Relaxed structures from a DFT study of the reaction Si-C + HCl → Si-Cl + H-C of one molecule with one Si-C bond in organosilicate glass (SiCOH) with CH2 as a quarter of its bridges (modelled as Si32C16O48H32)

They can include metastable forms, forms that only their symmetry keeps from distorting, and reference structures, such as a clean host or a free molecule. Many lattices were held, and may come from another functional. Learned potentials proposed many of the starting structures, and made any amorphous part.

A cell of the film with the gas or its products, at a minimum along the reaction's path (16 C, 1 Cl, 33 H, 48 O and 32 Si atoms), relaxed in r2SCAN+rVV10:
130
Lattice="11.7516 0.0653 0.281 0.067 12.158 -0.0849 0.2799 -0.0834 11.991" pbc="T T T"
Si 5.623 5.701 0.12
H 5.163 3.316 0.199
O 7.221 6.033 0.192
H 4.787 8.006 0.197
C 4.547 11.663 0.217
Cl 9.41 3.426 0.304
H 5.13 0.386 0.392
Si 2.788 6.596 0.584
O 1.97 0.63 0.672
C 4.558 7.088 0.756
Si 8.136 7.228 0.797
C 5.247 4.085 0.98
O 7.255 10.428 0.962
Si 1.685 2.164 1.104
O 1.71 7.667 1.201
O 0.154 10.862 1.195
H 9.689 3.995 1.425
O 2.668 5.228 1.485
H 6.102 3.797 1.607
O 9.425 6.638 1.593
Si 10.3 11.12 1.635
H 4.739 7.297 1.815
H 9.332 1.241 1.936
O 0.282 2.206 1.876
O 7.173 7.984 1.889
Si 4.224 11.015 1.925
O 2.903 2.693 2.036
Si 3.714 4.106 2.026
O 2.694 10.515 2.045
Si 6.739 9.513 2.199
O 5.15 9.717 2.308
O 9.771 9.816 2.496
Si 1.151 10.72 2.496
C 9.823 0.536 2.619
Si 1.149 7.781 2.724
O 4.561 12.149 3.036
Si 10.035 6.512 3.104
O 11.612 6.878 3.142
O 0.721 9.283 3.147
H 9.102 0.304 3.414
Si 11.329 1.374 3.354
O 9.871 4.928 3.51
O 4.141 4.426 3.569
O 7.447 9.882 3.616
C 0.773 -0.003 3.695
O 2.368 7.362 3.703
Si 9.007 9.418 3.876
H 1.718 0.493 3.955
H 8.081 7.232 4.337
C 9.109 7.611 4.267
H 0.447 11.781 4.567
Si 4.616 0.477 4.654
O 4.186 2.045 4.691
H 0.408 2.778 4.66
C 11.105 2.566 4.766
Si 4.699 3.557 4.816
O 6.328 3.579 4.843
H 4.977 6.773 4.761
H 7.062 0.728 4.935
Si 10.146 4.131 4.921
O 9.557 10.31 5.116
Si 2.618 7.069 5.274
H 9.577 7.476 5.252
H 6.544 11.309 5.367
C 6.253 0.225 5.479
O 3.564 11.868 5.494
O 1.803 5.695 5.587
H 10.822 1.978 5.652
O 8.755 3.799 5.675
C 4.407 6.971 5.68
O 10.941 5.217 5.858
H 4.728 7.95 6.057
Si 7.226 3.811 6.214
O 4.24 4.216 6.224
O 1.97 8.232 6.226
Si 0.526 5.271 6.489
H 7.174 6.277 6.466
Si 10.121 10.114 6.623
O 11.165 8.876 6.665
Si 4.846 5.614 6.863
O 2.047 1.43 6.981
O 0.866 3.799 7.047
C 6.705 5.43 6.983
O 10.925 11.484 6.987
Si 3.176 0.27 7.075
Si 6.164 0.838 7.248
Si 0.695 8.259 7.231
H 7.894 9.371 7.37
C 6.976 2.488 7.507
O 4.569 0.876 7.656
Si 0.983 2.377 7.743
C 0.316 6.544 7.815
H 7.98 2.266 7.903
C 8.773 9.81 7.86
O 2.681 11.218 7.891
O 11.266 1.741 8.024
H 7.041 5.46 8.028
O 6.937 11.946 8.214
H 6.435 2.952 8.347
O 4.11 5.818 8.307
Si 10.885 0.227 8.428
H 11.07 6.558 8.548
H 9.158 9.041 8.544
O 1.019 9.256 8.476
H 1.04 6.297 8.603
Si 8.236 11.265 8.881
Si 1.597 10.696 8.988
O 9.403 0.183 9.071
O 0.332 11.732 9.062
O 1.417 2.582 9.271
Si 4.02 5.291 9.842
O 3.733 3.686 9.867
Si 2.638 2.588 10.308
H 2.549 7.188 10.31
O 3.341 1.126 10.392
O 7.897 10.801 10.403
O 5.491 5.496 10.519
H 8.366 7.996 10.54
H 3.188 9.782 10.518
C 2.413 10.556 10.624
H 1.738 5.669 10.696
C 2.695 6.202 10.777
H 9.982 8.191 11.219
C 8.913 8.318 11.437
H 1.692 10.177 11.361
Si 3.236 12.045 11.386
H 5.388 10.853 11.611
O 1.977 2.975 11.739
Si 8.578 10.129 11.715
O 9.94 10.919 12.13

A cell of the film with the gas or its products, at a minimum along the reaction's path (16 C, 1 Cl, 33 H, 48 O and 32 Si atoms), relaxed in r2SCAN+rVV10:
130
Lattice="11.7516 0.0653 0.281 0.067 12.158 -0.0849 0.2799 -0.0834 11.991" pbc="T T T"
C 4.705 11.428 0.137
H 5.382 0.074 0.26
O 2.256 0.526 0.515
Si 2.626 6.5 0.513
C 4.362 7.14 0.623
Si 8.072 7.212 0.719
C 5.215 4.193 0.838
Si 1.908 2.053 0.898
O 7.283 10.399 0.904
O 0.227 10.801 1.047
O 1.51 7.551 1.078
H 6.112 3.973 1.433
O 0.426 1.992 1.475
O 2.599 5.17 1.47
Si 10.389 11.169 1.543
O 9.226 6.438 1.577
H 4.556 7.379 1.675
O 7.147 7.963 1.841
O 3.01 2.637 1.94
O 2.752 10.377 1.944
Si 4.268 10.938 1.874
H 9.505 1.32 1.984
Si 3.727 4.104 1.952
Si 6.768 9.503 2.155
O 5.187 9.666 2.334
O 9.806 9.871 2.389
Si 1.199 10.582 2.361
C 10.043 0.585 2.595
Si 0.984 7.653 2.606
O 4.605 12.123 2.95
O 0.656 9.179 3.007
Si 9.855 6.454 3.085
O 11.446 6.761 3.05
Si 11.677 1.339 3.167
H 9.39 0.325 3.435
O 4.165 4.438 3.486
O 7.494 9.932 3.54
C 0.974 11.996 3.481
O 2.198 7.198 3.569
O 9.638 4.962 3.737
Si 9.056 9.485 3.778
H 1.865 0.183 3.961
C 0.407 2.642 4.048
H 1.502 2.652 3.959
H 11.816 3.69 4
C 9.086 7.69 4.211
H 8.048 7.391 4.41
H 0.394 11.682 4.363
Si 4.7 0.501 4.559
O 4.316 2.081 4.581
Si 4.658 3.634 4.801
H 4.794 6.761 4.766
H 7.128 0.806 4.965
O 6.257 3.853 5.022
O 9.633 10.383 4.996
H 0.174 2.469 5.094
Cl 9.335 2.346 5.206
Si 9.642 4.375 5.244
Si 2.402 7.037 5.159
H 9.634 7.575 5.158
H 6.624 11.392 5.421
O 3.629 11.894 5.376
C 6.302 0.302 5.481
O 1.644 5.655 5.566
C 4.161 6.999 5.631
O 10.925 4.897 6.034
H 4.462 7.98 6.015
O 1.695 8.234 6.009
O 8.397 4.831 6.134
O 3.992 4.239 6.156
Si 6.951 4.16 6.495
Si 0.495 5.203 6.605
Si 10.017 10.197 6.558
O 2.011 1.483 6.699
O 10.955 8.896 6.761
Si 3.149 0.342 6.91
Si 4.428 5.669 6.878
O 10.874 11.526 6.937
H 6.704 6.486 7.036
H 7.638 9.836 7.021
Si 6.12 0.978 7.241
Si 0.564 8.269 7.173
O 0.981 3.864 7.361
C 6.183 5.578 7.361
O 4.498 1.001 7.546
C 6.929 2.631 7.569
C 8.53 9.984 7.641
Si 1.054 2.311 7.709
O 2.612 11.319 7.736
H 7.975 2.369 7.792
O 11.306 1.751 8.008
C 11.946 6.637 8.093
O 3.545 5.88 8.239
H 8.676 9.049 8.196
O 6.784 -0.019 8.38
Si 10.86 0.244 8.39
H 6.323 5.483 8.44
O 1.068 9.259 8.359
H 6.506 2.945 8.538
H 10.918 6.599 8.476
H 0.86 6.371 8.66
Si 8.164 11.359 8.835
Si 1.601 10.718 8.862
O 9.371 0.232 9.024
O 0.28 11.673 9.012
O 1.651 2.124 9.186
O 3.799 3.632 9.575
Si 3.769 5.261 9.733
Si 2.91 2.413 10.131
H 3.287 9.747 10.197
O 3.766 1.048 10.319
H 2.143 6.922 10.289
O 7.933 10.76 10.334
O 5.241 5.616 10.367
C 2.552 10.537 10.423
H 8.752 7.988 10.481
H 1.54 5.339 10.804
C 2.431 5.978 10.776
H 1.897 10.133 11.209
Si 3.497 11.928 11.227
C 9.066 8.332 11.475
H 10.162 8.255 11.5
O 2.288 2.882 11.554
H 5.475 10.507 11.626
Si 8.629 10.142 11.671
Si 5.75 5.736 11.937
O 7.351 6.101 11.938
H 4.768 7.983 12.037
H 5.43 3.315 12.072
O 9.941 11.024 12.073

A cell of the film after the reaction (16 C, 1 Cl, 33 H, 48 O and 32 Si atoms), relaxed in r2SCAN+rVV10:
130
Lattice="11.7516 0.0653 0.281 0.067 12.158 -0.0849 0.2799 -0.0834 11.991" pbc="T T T"
C 4.696 11.417 0.135
H 5.378 0.059 0.26
O 2.259 0.529 0.52
Si 2.628 6.494 0.499
C 4.361 7.138 0.6
Si 8.064 7.211 0.714
C 5.223 4.19 0.813
Si 1.916 2.055 0.907
O 7.266 10.394 0.916
O 1.508 7.539 1.068
O 0.21 10.804 1.055
H 6.124 3.97 1.403
O 0.435 1.993 1.49
O 2.611 5.167 1.46
O 9.205 6.426 1.579
Si 10.374 11.182 1.559
H 4.558 7.377 1.65
O 7.13 7.952 1.835
O 3.024 2.638 1.942
Si 3.744 4.104 1.939
O 2.736 10.375 1.94
Si 4.255 10.928 1.873
H 9.503 1.337 2.011
Si 6.747 9.488 2.158
O 5.165 9.649 2.332
O 9.787 9.886 2.405
Si 1.185 10.572 2.364
C 10.044 0.597 2.614
Si 0.977 7.638 2.594
O 4.601 12.109 2.95
O 11.435 6.75 3.029
O 0.646 9.164 2.998
Si 9.845 6.447 3.082
Si 11.686 1.337 3.18
H 9.399 0.337 3.46
O 4.201 4.445 3.467
O 7.467 9.909 3.548
C 0.965 11.981 3.493
O 2.185 7.176 3.56
O 9.631 4.957 3.744
Si 9.034 9.483 3.786
H 1.857 0.153 3.984
H 1.521 2.652 3.955
H 11.828 3.682 4.015
C 0.427 2.636 4.059
C 9.086 7.687 4.213
H 8.053 7.381 4.427
H 0.373 11.67 4.37
Si 4.703 0.501 4.554
O 4.342 2.086 4.559
H 4.799 6.764 4.746
Si 4.685 3.637 4.784
H 7.13 0.794 4.962
O 6.283 3.855 5.019
O 9.587 10.387 5.01
H 0.208 2.464 5.109
Si 2.407 7.032 5.149
Cl 9.352 2.342 5.221
H 9.647 7.575 5.154
Si 9.652 4.372 5.252
H 6.623 11.385 5.426
O 3.62 11.916 5.375
C 6.302 0.295 5.479
O 1.661 5.648 5.58
C 4.168 7.001 5.612
O 10.943 4.899 6.025
H 4.467 7.983 5.995
O 1.701 8.235 5.993
O 4.011 4.24 6.136
O 8.416 4.824 6.157
Si 6.963 4.16 6.499
Si 0.501 5.208 6.612
Si 10.006 10.205 6.562
O 2.015 1.506 6.713
O 10.97 8.919 6.738
Si 3.15 0.36 6.913
Si 4.437 5.671 6.86
O 10.848 11.546 6.929
H 6.715 6.489 7.016
H 7.649 9.751 7.093
Si 6.124 0.977 7.239
Si 0.57 8.28 7.155
C 6.191 5.586 7.35
O 0.975 3.877 7.392
O 4.504 1.01 7.545
C 6.935 2.629 7.572
Si 1.047 2.32 7.726
C 8.55 9.967 7.682
O 2.612 11.337 7.738
H 7.981 2.369 7.797
O 11.299 1.759 8.012
C 11.937 6.654 8.081
O 3.546 5.876 8.219
H 8.754 9.061 8.268
O 1.081 9.265 8.342
O 6.852 12.13 8.289
Si 10.849 0.253 8.389
H 6.328 5.502 8.43
H 10.902 6.623 8.444
H 6.508 2.94 8.54
H 0.833 6.396 8.664
Si 8.161 11.358 8.848
Si 1.599 10.726 8.855
O 9.365 0.238 9.035
O 1.633 2.114 9.207
O 12.021 11.734 9.281
O 3.782 3.628 9.559
Si 3.764 5.257 9.713
Si 2.904 2.411 10.137
H 3.263 9.743 10.21
O 3.764 1.048 10.321
O 5.238 5.608 10.345
H 2.148 6.925 10.278
O 7.92 10.77 10.35
C 2.536 10.543 10.425
H 8.791 8 10.489
H 1.534 5.343 10.782
C 2.43 5.976 10.759
H 1.87 10.152 11.207
Si 3.491 11.927 11.228
C 9.074 8.345 11.492
H 10.17 8.28 11.545
O 2.298 2.885 11.563
H 5.463 10.494 11.623
Si 8.617 10.152 11.686
Si 5.75 5.735 11.912
O 7.35 6.111 11.91
H 5.434 3.314 12.046
H 4.766 7.98 12.013
O 9.918 11.047 12.093

A cell of the film with the gas or its products, at a minimum along the reaction's path (16 C, 1 Cl, 33 H, 48 O and 32 Si atoms), relaxed in r2SCAN+rVV10:
130
Lattice="12.08 0.0068 0.0927 0.0092 11.5785 -0.2185 0.0942 -0.2168 11.8765" pbc="T T T"
O 8.814 7.141 -0.005
O 8.479 0.599 0.218
H 10.278 3.959 0.306
O 2.353 1.981 0.354
C 6.638 5.443 0.417
H 1.242 9.488 0.35
Si 8.49 5.646 0.627
H 3.85 6.679 0.694
O 11.197 7.98 0.715
Si 3.25 0.785 0.984
Si 1.51 3.234 0.95
O 4.715 1.348 1.332
C 1.457 9.269 1.393
H 2.492 8.912 1.454
Si 11.405 1.429 1.667
O 7.124 2.235 1.742
Si 8.243 1.035 1.774
O 2.445 4.173 1.833
O 1.1 6.469 1.767
C 4.007 6.456 1.759
Si 0.283 7.899 1.783
O 0.318 2.681 1.89
Si 5.544 5.407 1.928
H 6.754 10.768 1.94
O 12.031 0.048 2.236
O 2.585 0.215 2.349
Si 5.609 2.301 2.332
H 9.629 2.891 2.253
O 5.16 3.85 2.26
Si 2.431 5.704 2.345
H 4.209 7.414 2.257
C 9.785 1.817 2.417
C 9.095 5.785 2.401
H 9.695 6.703 2.404
Si 1.301 10.818 2.359
C 7.528 11.23 2.579
H 9.798 4.98 2.653
H 8.274 10.446 2.76
O 6.353 6.031 3.216
H 9.875 1.686 3.501
C 11.664 8.111 3.585
H 10.716 8.655 3.557
Si 7.874 5.89 3.79
O 1.224 10.46 3.942
O 2.345 5.548 3.969
H 11.469 7.123 4.026
C 5.536 1.626 4.056
H 4.726 10.171 4.172
H 4.497 1.398 4.327
Si 6.607 0.124 4.367
O 2.197 8.094 4.524
O 7.998 4.46 4.607
H 7.916 8.238 4.584
Si 0.817 9.007 4.577
H 6.193 9.312 4.593
Cl 10.378 10.986 4.557
H 5.861 2.429 4.734
C 5.64 10.239 4.787
H 9.166 11.352 4.912
C 8.177 7.267 5.02
Si 2.287 6.601 5.172
H 9.269 7.309 5.178
O 7.773 0.474 5.541
O 0.96 6.384 6.092
O 3.589 6.461 6.109
Si 8.301 4.205 6.172
H 0.414 1.703 6.261
H 0.752 3.439 6.343
O 9.908 4.027 6.4
C 0.359 9.16 6.356
Si 5.023 10.23 6.522
H 11.489 9.692 6.576
O 7.552 2.842 6.651
Si 7.509 7.008 6.746
Si 8.185 1.368 6.846
O 4.01 8.981 6.794
H 1.145 9.76 6.839
C 0.338 2.591 6.904
O 5.919 7.243 6.923
O 4.207 0.045 6.989
O 9.793 1.516 6.994
O 7.718 5.416 7.041
Si 4.355 7.432 7.148
Si 0.338 7.49 7.133
Si 10.632 2.891 7.334
O 10.935 6.988 7.59
H 8.681 8.983 7.6
O 6.172 10.16 7.7
C 8.376 8.02 8.03
O 7.69 0.68 8.194
O 2.823 1.817 8.252
Si 3.775 0.542 8.484
Si 1.321 2.392 8.456
O 1.266 7.537 8.452
O 3.866 7.099 8.666
Si 9.809 7.151 8.752
H 7.648 8.243 8.818
Si 6.694 11.274 8.784
O 10.372 3.286 8.905
O 2.938 10.893 8.927
H 10.511 10.401 8.987
O 1.559 3.883 9.057
H 9.899 0.47 9.222
O 9.306 5.686 9.241
H 5.66 1.825 9.434
C 5.285 0.798 9.533
O 0.532 1.402 9.477
Si 2.479 7.354 9.482
C 10.316 11.257 9.646
Si 10.209 4.54 9.945
O 7.57 10.537 9.945
O 10.498 7.927 10.018
O 11.656 5.282 10.146
Si 1.099 4.807 10.294
O 2.111 6.079 10.43
O 2.632 8.707 10.366
Si 2.456 10.32 10.352
Si 11.882 0.344 10.555
H 5.028 0.653 10.585
O 0.897 10.726 10.569
Si 8.952 10.792 10.818
H 8.853 3.196 11.485
O 3.388 10.956 11.533
O 1.053 3.896 11.61
C 9.514 4.068 11.58
Si 10.05 8.022 11.581
H 6.527 4.319 11.709
H 6.428 6.07 11.66
O 9.379 9.499 11.729
O 11.478 1.113 11.922

A cell of the film after the reaction (16 C, 1 Cl, 33 H, 48 O and 32 Si atoms), relaxed in r2SCAN+rVV10:
130
Lattice="12.08 0.0068 0.0927 0.0092 11.5785 -0.2185 0.0942 -0.2168 11.8765" pbc="T T T"
O 8.882 7.161 0.022
O 11.568 1.493 0.083
O 8.703 0.698 0.33
O 2.606 2.044 0.331
H 10.364 3.987 0.297
H 1.295 9.648 0.355
C 6.725 5.423 0.492
Si 8.575 5.671 0.672
O 11.284 8.042 0.66
H 4.092 6.741 0.805
Si 1.771 3.32 0.885
Si 3.437 0.816 1.005
O 4.905 1.356 1.377
H 2.558 9.027 1.419
C 1.522 9.389 1.387
Si 11.65 1.629 1.7
O 2.687 4.324 1.712
O 1.221 6.589 1.729
Si 0.359 7.998 1.741
H 6.522 10.985 1.678
Si 8.699 1.073 1.907
O 0.634 2.809 1.908
C 4.183 6.488 1.872
Si 5.676 5.341 2.033
O 0.089 0.215 2.208
H 9.868 3.187 2.164
O 7.307 1.804 2.261
Si 2.54 5.812 2.332
O 2.714 0.289 2.361
C 10.066 2.148 2.43
O 5.471 3.745 2.401
C 9.191 5.849 2.448
H 9.649 6.847 2.446
H 4.466 7.411 2.393
Si 1.407 10.926 2.386
Si 5.733 2.148 2.561
H 5.184 10.308 2.594
C 6.268 10.515 2.627
H 10.012 5.16 2.681
H 6.775 9.548 2.68
Cl 9.212 10.885 2.653
O 6.471 6.024 3.293
H 10.783 8.876 3.429
H 10.134 2.095 3.524
C 11.688 8.261 3.518
O 2.312 5.601 3.936
Si 7.986 5.842 3.86
H 11.395 7.307 3.977
O 1.292 10.556 3.967
H 4.245 1.153 4.226
C 5.31 1.416 4.213
Si 6.381 11.462 4.258
O 2.189 8.156 4.543
O 8.076 4.381 4.615
Si 0.831 9.1 4.555
H 8.01 8.145 4.681
H 5.506 9.223 4.712
H 5.478 2.14 5.019
C 8.246 7.176 5.132
O 7.776 0.474 5.206
Si 2.243 6.644 5.154
C 5.976 9.991 5.339
H 9.322 7.206 5.372
H 6.971 9.609 5.599
O 0.895 6.453 6.047
O 3.53 6.458 6.101
Si 8.256 4.092 6.197
H 0.434 1.669 6.291
H 0.63 3.423 6.291
C 0.213 9.228 6.291
H 11.279 9.655 6.39
O 9.859 3.965 6.487
Si 8.178 1.19 6.603
O 7.542 2.694 6.613
Si 7.449 6.893 6.801
O 9.783 1.398 6.882
C 0.305 2.571 6.906
O 5.86 7.197 6.926
H 0.866 9.912 6.851
Si 5.004 10.14 6.856
O 3.903 8.942 6.959
O 4.282 0.03 7.062
O 7.593 5.281 7.055
Si 0.278 7.558 7.094
Si 4.296 7.377 7.184
Si 10.578 2.775 7.346
O 10.9 6.999 7.575
H 8.506 8.897 7.715
O 7.634 0.335 7.851
O 2.896 1.943 8.141
C 8.285 7.9 8.118
O 5.908 10.065 8.232
Si 1.388 2.486 8.403
O 1.258 7.661 8.376
Si 3.878 0.713 8.488
O 3.812 6.996 8.69
Si 9.79 7.089 8.76
Si 6.714 11.351 8.842
O 10.307 3.14 8.937
H 7.57 8.044 8.939
O 1.618 4.001 8.955
O 3.05 11.115 9.018
H 10.666 10.502 9.066
H 10.036 0.564 9.242
H 5.844 2.064 9.157
O 9.321 5.598 9.211
Si 2.437 7.432 9.448
C 5.434 1.088 9.451
O 0.68 1.516 9.499
C 10.458 11.379 9.695
Si 10.197 4.443 9.936
O 10.526 7.866 9.995
O 7.677 10.809 10.031
O 11.645 5.174 10.131
Si 1.126 4.844 10.241
O 2.679 8.804 10.282
O 1.992 6.207 10.422
Si 2.577 10.422 10.38
H 5.211 1.144 10.523
Si 12.028 0.479 10.595
O 1.025 10.853 10.628
Si 9.088 10.915 10.858
O 1.238 3.902 11.529
H 8.901 3.182 11.611
C 9.556 4.063 11.62
Si 10.106 8.046 11.555
O 9.449 9.531 11.637
O 3.546 10.966 11.578
H 6.627 4.31 11.764
H 6.477 6.057 11.762
